Relaxed structures: Cs2Rb2OBr2

One point defect at a time was put into Cs2Rb2OBr2: Br vacancy; Li interstitial; Cu interstitial. The perfect cell has 35 atoms. Its lattice was held, and the atoms relaxed.

Cs2Rb2OBr2 (I4/mmm), relaxed in r2SCAN:
{"group": "I4/mmm", "cell": {"a": 5.515, "c": 17.983}, "sites": [["Br", "4e", 0, 0, 0.3672], ["Cs", "4e", 0, 0, 0.1532], ["O", "2a", 0, 0, 0], ["Rb", "4c", 0, 0.5, 0]]}

Cs2Rb2OBr2 (I4/mmm), relaxed in PBEsol:
{"group": "I4/mmm", "cell": {"a": 5.461, "c": 17.729}, "sites": [["Br", "4e", 0, 0, 0.3672], ["Cs", "4e", 0, 0, 0.1534], ["O", "2a", 0, 0, 0], ["Rb", "4c", 0, 0.5, 0]]}

A neutral Br vacancy in Cs2Rb2OBr2 (I4/mmm), 35-atom cell, spin-polarized, relaxed in r2SCAN:
{"group": "I4", "cell": {"a": 12.331, "c": 17.983}, "sites": [["Br", "2a", 0, 0, 0.9688], ["Br", "8c", 0.0996, 0.7023, 0.7324], ["Br", "8c", 0.1002, 0.6982, 0.4674], ["Cs", "2a", 0, 0, 0.4459], ["Cs", "2a", 0, 0, 0.7525], ["Cs", "8c", 0.1005, 0.7019, 0.9469], ["Cs", "8c", 0.1032, 0.6912, 0.2542], ["O", "2a", 0, 0, 0.5988], ["O", "8c", 0.1001, 0.7001, 0.1006], ["Rb", "4b", 0, 0.5, 0.0984], ["Rb", "8c", 0.0997, 0.1998, 0.5985], ["Rb", "8c", 0.1013, 0.2029, 0.101]]}

A neutral Br vacancy in Cs2Rb2OBr2 (I4/mmm), 35-atom cell, spin-polarized, relaxed in PBEsol:
{"group": "I4", "cell": {"a": 12.21, "c": 17.729}, "sites": [["Br", "2a", 0, 0, 0.9692], ["Br", "8c", 0.0993, 0.7026, 0.7324], ["Br", "8c", 0.1, 0.6985, 0.4674], ["Cs", "2a", 0, 0, 0.4458], ["Cs", "2a", 0, 0, 0.7526], ["Cs", "8c", 0.1006, 0.7024, 0.9468], ["Cs", "8c", 0.1039, 0.6892, 0.2545], ["O", "2a", 0, 0, 0.5983], ["O", "8c", 0.1, 0.7002, 0.1009], ["Rb", "4b", 0, 0.5, 0.0978], ["Rb", "8c", 0.0996, 0.1998, 0.5984], ["Rb", "8c", 0.1017, 0.2038, 0.101]]}

A neutral Li interstitial in Cs2Rb2OBr2 (I4/mmm), 35-atom cell, relaxed in r2SCAN:
36
Lattice="-11.0292 5.5146 0 5.5146 11.0292 0 2.7573 -8.2719 -8.9914" pbc="T T T"
Br -0.118 5.437 -6.935
Br -5.399 0.088 -6.722
Br 5.546 5.602 -6.658
Br 0.041 -0.167 -6.589
Br -5.637 5.523 -6.54
Cs 2.811 -2.759 -6.267
Cs -2.722 -2.731 -6.289
Cs -2.689 8.362 -6.265
Cs -2.672 2.842 -6.22
Cs 2.804 2.817 -6.245
Cs 0.067 0.067 -2.854
Cs 0.055 5.52 -2.862
Cs -5.43 11.116 -2.908
Cs 0.04 11.087 -2.876
Cs -5.477 5.542 -2.833
Br 2.652 8.29 -2.57
Br -2.726 2.846 -2.472
Br -2.714 8.114 -2.529
Br 2.874 2.841 -2.406
Br -8.383 2.681 -2.203
O -0.023 0.058 -0.063
Rb -5.547 2.813 -0.067
Rb 0.078 2.809 -0.075
Rb -2.682 5.505 -0.067
O 0.165 5.54 -0.071
Rb -8.272 5.572 -0.067
O -5.478 5.614 -0.065
Rb 0.238 8.243 -0.067
Rb -5.472 8.288 -0.067
Rb -2.495 10.328 -0.056
Rb -8.164 11.002 -0.07
O 0.031 11.055 -0.066
Rb 2.721 11.376 -0.071
O -5.111 11.452 -0.07
Li -3.874 12.702 -0.077
Rb -6.244 14.079 -0.045

A neutral Li interstitial in Cs2Rb2OBr2 (I4/mmm), 35-atom cell, relaxed in PBEsol:
36
Lattice="-10.9214 5.4607 0 5.4607 10.9214 0 2.7303 -8.191 -8.8645" pbc="T T T"
Rb -3.574 5.735 -8.843
Br -0.085 5.408 -6.799
Br -5.352 0.066 -6.629
Br 5.5 5.55 -6.552
Br 0.038 -0.162 -6.506
Br -5.668 5.384 -6.388
Cs 2.764 -2.762 -6.186
Cs -2.671 -2.694 -6.191
Cs -2.617 2.843 -6.151
Cs 2.804 2.763 -6.155
Cs -2.631 8.298 -6.174
Cs 0.083 -0.016 -2.813
Cs -5.391 5.499 -2.796
Cs 0.052 5.473 -2.835
Cs 0.052 10.965 -2.837
Cs -5.369 11.06 -2.842
Br -2.696 2.837 -2.464
Br -2.684 8.041 -2.486
Br 2.604 8.187 -2.547
Br 2.855 2.801 -2.379
Br -8.246 2.667 -2.218
O -0.029 0.018 -0.059
Rb -5.504 2.787 -0.057
Rb 0.088 2.761 -0.115
Rb -2.653 5.447 -0.069
Rb -8.186 5.504 -0.072
O 0.158 5.464 -0.082
O -5.423 5.559 -0.056
Rb -5.423 8.188 -0.068
Rb 0.224 8.154 -0.064
Rb -2.484 10.262 -0.055
Rb -8.105 10.853 -0.066
O 0.042 10.942 -0.066
Rb 2.699 11.332 -0.095
O -5.061 11.418 -0.069
Li -3.829 12.684 -0.086

A neutral Cu interstitial in Cs2Rb2OBr2 (I4/mmm), 35-atom cell, relaxed in r2SCAN:
36
Lattice="-11.0292 5.5146 0 5.5146 11.0292 0 2.7573 -8.2719 -8.9914" pbc="T T T"
O 2.695 -2.939 -8.96
Rb -2.752 -0.014 -8.961
Rb 2.719 -0.09 -8.917
Rb -5.604 2.66 -8.892
O -2.794 2.742 -8.868
O 2.856 2.682 -8.945
Rb -0.013 2.753 -8.894
Rb 2.707 5.455 -8.888
O -2.823 -2.805 -8.815
Rb -3.091 5.366 -8.661
Rb -5.437 -2.563 -8.504
Br -0.029 -0.069 -6.743
Br 5.647 5.266 -6.627
Br -0.169 5.515 -6.533
Br -5.707 0.057 -6.44
Br -5.609 5.543 -6.442
Cs 2.611 -2.83 -6.187
Cs 2.867 2.724 -6.209
Cs -2.563 -2.87 -6.054
Cs -2.877 2.647 -6.125
Cs -2.84 8.185 -5.76
Cs -0.132 0.851 -3.375
Cs -0.034 5.494 -2.728
Cs 0.014 10.891 -2.713
Cs -5.603 11.122 -2.661
Cs -5.771 5.465 -2.621
Br -8.169 2.53 -2.449
Br -2.934 2.789 -2.299
Br 2.788 2.854 -2.3
Br 2.588 8.092 -2.271
Br -2.81 8.251 -2.278
Cu -9.663 4.091 -1.676
O 0.292 -0.295 -0.815
Rb 2.822 10.922 -0.176
Rb 0.005 2.651 -0.007
Rb -2.818 5.44 -0.025

A neutral Cu interstitial in Cs2Rb2OBr2 (I4/mmm), 35-atom cell, relaxed in PBEsol:
36
Lattice="-10.9214 5.4607 0 5.4607 10.9214 0 2.7303 -8.191 -8.8645" pbc="T T T"
O 2.66 -2.913 -8.84
Rb 2.694 -0.09 -8.772
Rb -2.734 -0.011 -8.838
Rb -5.554 2.641 -8.76
O 2.838 2.656 -8.818
Rb 2.684 5.397 -8.776
O -2.816 -2.778 -8.689
O -2.77 2.726 -8.74
Rb -0.014 2.722 -8.74
Rb -3.039 5.332 -8.527
Rb -5.407 -2.57 -8.319
Br -0.041 -0.103 -6.64
Br 5.593 5.211 -6.534
Br -0.193 5.446 -6.415
Br -5.672 0.078 -6.342
Br -5.537 5.511 -6.341
Cs 2.554 -2.831 -6.112
Cs 2.89 2.704 -6.119
Cs -2.492 -2.839 -5.974
Cs -2.867 2.626 -6.027
Cs -2.87 8.106 -5.608
Cs -0.082 0.889 -3.345
Cs -0.006 5.451 -2.701
Cs 0.014 10.764 -2.679
Cs -5.796 5.405 -2.576
Cs -5.562 11.036 -2.611
Br -8.076 2.469 -2.447
Br -2.893 2.736 -2.281
Br 2.767 2.859 -2.287
Br 2.549 8.005 -2.243
Br -2.768 8.194 -2.218
Cu -9.531 4.036 -1.691
O 0.316 -0.287 -0.861
Rb 2.803 10.815 -0.197
Rb -2.8 5.387 -0.083
Rb 0.011 2.627 -0.006
